Relaxed structures: P42/mnm GeO2(100) on P42/mnm SnO2(110)

5 cells of GeO2(100) on 3 of SnO2(110), with [012] along [1-11]; the film is strained by +3.0% and −0.9% in the plane and −0.9% along its normal. The learned potential PET-MAD placed the film on the substrate, for up to three pairs of terminations. DFT then relaxed up to 6 Å on each side of the interface, with the rest of the substrate held and the rest of the film rigid, and the same atoms of each slab alone.

The interface (40 Ge, 152 O and 36 Sn atoms), relaxed in r2SCAN+rVV10:
228
Lattice="3.2048 6.7203 0 -6.4097 6.7203 0 0 0 50.4" pbc="T T F"
O -0.001 0 6.522
O -3.206 6.721 6.522
O -0.001 6.721 6.522
O -1.602 2.111 7.695
O -1.603 4.6 7.692
O 1.602 4.6 7.692
Sn -4.808 6.716 7.687
Sn -1.603 6.716 7.687
Sn 1.602 6.716 7.687
O -4.807 8.831 7.695
O -1.602 8.831 7.695
O -1.603 11.32 7.692
Sn -0.001 3.356 7.957
Sn -3.206 10.076 7.957
Sn -0.001 10.076 7.957
O -3.203 6.716 9.135
O 0.001 6.716 9.135
O -3.203 13.437 9.135
O 0 3.359 9.95
O -3.205 10.08 9.95
O 0 10.08 9.95
O -4.807 5.403 11.229
O -1.603 5.403 11.229
O 1.602 5.403 11.229
Sn -3.205 6.718 11.181
Sn 0 6.718 11.181
O -4.807 8.033 11.228
O -1.602 8.033 11.228
O 1.603 8.033 11.228
Sn -3.205 13.438 11.181
Sn -1.603 3.358 11.27
Sn 1.602 3.358 11.27
Sn -1.603 10.078 11.27
O -3.205 3.36 12.527
O 0 3.36 12.527
O -3.205 10.08 12.527
O 0 0 13.275
O -3.205 6.72 13.275
O 0 6.72 13.275
O -1.602 2.054 14.581
Sn -3.205 3.36 14.581
Sn 0 3.36 14.581
O -1.602 4.666 14.581
O 1.602 4.666 14.581
Sn -4.807 6.72 14.581
Sn -1.602 6.72 14.581
Sn 1.602 6.72 14.581
O -4.807 8.774 14.581
O -1.602 8.774 14.581
Sn -3.205 10.08 14.581
O -1.602 11.386 14.581
O 0 0 15.887
O -3.205 6.72 15.887
O 0 6.72 15.887
O -3.205 3.36 16.635
O 0 3.36 16.635
O -3.205 10.08 16.635
Sn 0 0 17.941
Sn -1.602 3.36 17.941
Sn 1.602 3.36 17.941
O -4.807 5.414 17.941
O -1.602 5.414 17.941
O 1.602 5.414 17.941
Sn -3.205 6.72 17.941
Sn 0 6.72 17.941
O -4.807 8.026 17.941
O -1.602 8.026 17.941
O 1.602 8.026 17.941
Sn -1.602 10.08 17.941
O -3.205 3.36 19.247
O 0 3.36 19.247
O -3.205 10.08 19.247
O 0 0 19.995
O -3.205 6.72 19.995
O 0 6.72 19.995
O -1.6 2.058 21.315
Sn -3.194 3.37 21.308
O 1.579 4.647 21.312
O -1.577 4.659 21.319
Sn -4.797 6.72 21.332
Sn -1.6 6.729 21.282
Sn 1.597 6.707 21.25
O -4.819 8.776 21.313
O -1.596 8.787 21.304
Sn -3.213 10.08 21.3
O -1.606 11.383 21.32
Sn -0.007 3.346 21.353
O -0.054 0.066 22.533
O -3.15 6.629 22.577
O 0.014 6.718 22.56
O -3.23 10.084 23.345
O -3.142 3.337 23.376
O -0.071 3.387 23.596
O -4.774 8.002 24.221
O 1.664 5.392 24.409
O -4.843 5.481 24.416
O -1.571 8.01 24.477
Sn 0.008 0.046 24.553
Sn 0.028 6.677 24.569
Sn -1.621 10.118 24.565
Sn -3.222 6.756 24.654
Sn -1.686 3.396 24.842
Sn -4.755 10.001 24.78
O -1.561 5.488 24.871
O 1.524 8.013 24.899
O -3.438 4.059 25.861
O -3.066 10.007 26.013
O 0.647 2.378 26.272
O 0.664 5.363 26.64
O -3.106 13.172 26.623
O -3.525 7.441 26.677
O -1.419 3.471 26.908
O -0.854 8.621 26.932
Ge -5.225 7.841 27.463
Ge -2.547 8.899 27.508
Ge -3.219 3.423 27.577
Ge -0.648 4.886 27.815
Ge 1.872 6.301 27.782
O -2.346 5.155 28.362
O -4.204 9.105 28.431
O -1.683 10.487 28.351
O -0.466 1.092 28.479
O 0.232 6.458 28.623
O -4.614 6.442 28.892
O -3.92 11.74 28.888
O -0.022 3.713 29.021
O -2.043 7.776 29.007
O 0.559 9.14 29.053
Ge -2.215 11.688 29.722
Ge 1.637 3.562 29.832
Ge -2.945 6.337 29.756
Ge -0.992 2.251 29.871
Ge -0.385 7.671 29.864
O -3.797 4.859 30.621
O -3.13 10.244 30.633
O 0.688 2.161 30.67
O -1.282 6.199 30.681
O 1.303 7.567 30.718
O -1.557 3.517 31.149
O 1.01 4.857 31.122
O -3.505 7.559 31.132
O -2.855 12.922 31.105
O -0.933 8.901 31.155
Ge -3.222 3.614 31.987
Ge -0.658 4.958 31.987
Ge 1.906 6.303 31.987
Ge -5.145 7.647 31.987
Ge -2.581 8.991 31.987
O -0.388 1.024 32.849
O -2.311 5.056 32.849
O 0.253 6.4 32.849
O -4.234 9.088 32.849
O -1.67 10.432 32.849
O -0.067 3.713 33.307
O -4.554 6.401 33.307
O -1.99 7.745 33.307
O 0.574 9.089 33.307
O -3.913 11.777 33.307
Ge -0.979 2.271 34.167
Ge 1.585 3.615 34.167
Ge -2.902 6.303 34.167
Ge -0.338 7.647 34.167
Ge -2.261 11.68 34.167
O 0.675 2.174 35.027
O -3.812 4.862 35.027
O -1.248 6.206 35.027
O 1.316 7.55 35.027
O -3.171 10.239 35.027
O -1.568 3.519 35.486
O 0.996 4.863 35.486
O -3.491 7.552 35.486
O -0.927 8.896 35.486
O -2.85 12.928 35.486
Ge -3.222 3.614 36.346
Ge -0.658 4.958 36.346
Ge 1.906 6.303 36.346
Ge -5.145 7.647 36.346
Ge -2.581 8.991 36.346
O -0.388 1.024 37.207
O -2.311 5.056 37.207
O 0.253 6.4 37.207
O -4.234 9.088 37.207
O -1.67 10.432 37.207
O -0.067 3.713 37.666
O -4.554 6.401 37.666
O -1.99 7.745 37.666
O 0.574 9.089 37.666
O -3.913 11.777 37.666
Ge -0.979 2.271 38.526
Ge 1.585 3.615 38.526
Ge -2.902 6.303 38.526
Ge -0.338 7.647 38.526
Ge -2.261 11.68 38.526
O 0.672 2.178 39.385
O -3.815 4.867 39.385
O -1.251 6.21 39.385
O 1.313 7.555 39.385
O -3.174 10.243 39.385
O -1.567 3.527 39.851
O 0.997 4.872 39.851
O -3.49 7.56 39.851
O -0.926 8.904 39.851
O -2.849 12.936 39.851
Ge -3.225 3.614 40.705
Ge -0.661 4.958 40.705
Ge 1.903 6.302 40.705
Ge -5.148 7.646 40.705
Ge -2.584 8.99 40.705
O -0.431 1.071 41.53
O -2.353 5.103 41.53
O 0.21 6.447 41.53
O -4.276 9.136 41.53
O -1.713 10.48 41.53
O -0.135 3.852 42.104
O 2.429 5.196 42.104
O -4.621 6.54 42.104
O -2.057 7.884 42.104
O 0.506 9.228 42.104
Ge -1.004 2.163 42.884
Ge 1.56 3.507 42.884
Ge -2.927 6.196 42.884
Ge -0.363 7.54 42.884
Ge -2.286 11.572 42.884
O 0.5 2.383 43.854
O -3.987 5.071 43.854
O -1.423 6.415 43.854
O 1.141 7.759 43.854
O -3.346 10.447 43.854

The strained slab of P42/mnm GeO2(100) alone (40 Ge and 80 O atoms), relaxed in r2SCAN+rVV10:
120
Lattice="3.2048 6.7203 0 -6.4097 6.7203 0 0 0 30.24" pbc="T T F"
O -1.73 3.712 6.523
O 0.834 5.057 6.522
O -3.653 7.745 6.523
O -1.089 9.089 6.523
O -3.011 13.121 6.524
Ge -3.232 3.495 7.493
Ge -0.668 4.838 7.492
Ge 1.896 6.182 7.493
Ge -5.155 7.526 7.494
Ge -2.591 8.87 7.493
O -0.44 1.15 8.273
O -2.362 5.183 8.272
O 0.202 6.526 8.272
O -4.285 9.215 8.273
O -1.722 10.558 8.273
O -0.095 3.746 8.847
O -4.582 6.434 8.848
O -2.018 7.778 8.847
O 0.546 9.122 8.848
O -3.941 11.811 8.848
Ge -0.967 2.257 9.672
Ge 1.597 3.601 9.672
Ge -2.89 6.289 9.672
Ge -0.326 7.632 9.672
Ge -2.249 11.666 9.672
O 0.69 2.17 10.527
O -3.797 4.858 10.527
O -1.232 6.201 10.526
O 1.333 7.545 10.525
O -3.156 10.234 10.526
O -1.557 3.51 10.993
O 1.006 4.854 10.993
O -3.48 7.543 10.993
O -0.916 8.885 10.994
O -2.839 12.918 10.994
Ge -3.208 3.603 11.851
Ge -0.644 4.947 11.851
Ge 1.92 6.291 11.851
Ge -5.131 7.635 11.851
Ge -2.567 8.979 11.851
O -0.374 1.012 12.713
O -2.297 5.045 12.713
O 0.267 6.389 12.713
O -4.22 9.077 12.713
O -1.656 10.421 12.713
O -0.053 3.701 13.171
O -4.54 6.389 13.171
O -1.976 7.733 13.171
O 0.588 9.078 13.171
O -3.899 11.766 13.171
Ge -0.965 2.26 14.031
Ge 1.599 3.604 14.031
Ge -2.888 6.292 14.031
Ge -0.324 7.636 14.031
Ge -2.247 11.668 14.031
O 0.689 2.163 14.891
O -3.798 4.851 14.891
O -1.234 6.195 14.891
O 1.33 7.539 14.891
O -3.157 10.227 14.891
O -1.554 3.508 15.35
O 1.01 4.852 15.35
O -3.477 7.54 15.35
O -0.913 8.884 15.35
O -2.836 12.916 15.35
Ge -3.208 3.603 16.21
Ge -0.644 4.947 16.21
Ge 1.92 6.291 16.21
Ge -5.131 7.635 16.21
Ge -2.567 8.979 16.21
O -0.374 1.012 17.071
O -2.297 5.045 17.071
O 0.267 6.389 17.071
O -4.22 9.077 17.071
O -1.656 10.421 17.071
O -0.053 3.701 17.529
O -4.54 6.389 17.529
O -1.976 7.733 17.529
O 0.588 9.078 17.529
O -3.899 11.766 17.529
Ge -0.965 2.26 18.39
Ge 1.599 3.604 18.39
Ge -2.888 6.292 18.39
Ge -0.324 7.636 18.39
Ge -2.247 11.668 18.39
O 0.686 2.167 19.249
O -3.801 4.855 19.249
O -1.237 6.199 19.249
O 1.327 7.543 19.249
O -3.16 10.231 19.249
O -1.553 3.516 19.715
O 1.011 4.86 19.715
O -3.476 7.548 19.715
O -0.912 8.892 19.715
O -2.835 12.924 19.715
Ge -3.211 3.602 20.568
Ge -0.647 4.946 20.568
Ge 1.917 6.291 20.568
Ge -5.134 7.635 20.568
Ge -2.57 8.979 20.568
O -0.417 1.06 21.394
O -2.34 5.092 21.394
O 0.224 6.436 21.394
O -4.263 9.124 21.394
O -1.699 10.468 21.394
O -0.121 3.84 21.968
O 2.443 5.184 21.968
O -4.607 6.528 21.968
O -2.044 7.872 21.968
O 0.52 9.216 21.968
Ge -0.99 2.152 22.748
Ge 1.574 3.496 22.748
Ge -2.913 6.184 22.748
Ge -0.349 7.528 22.748
Ge -2.272 11.56 22.748
O 0.514 2.371 23.718
O -3.973 5.06 23.718
O -1.409 6.404 23.718
O 1.155 7.748 23.718
O -3.332 10.436 23.718
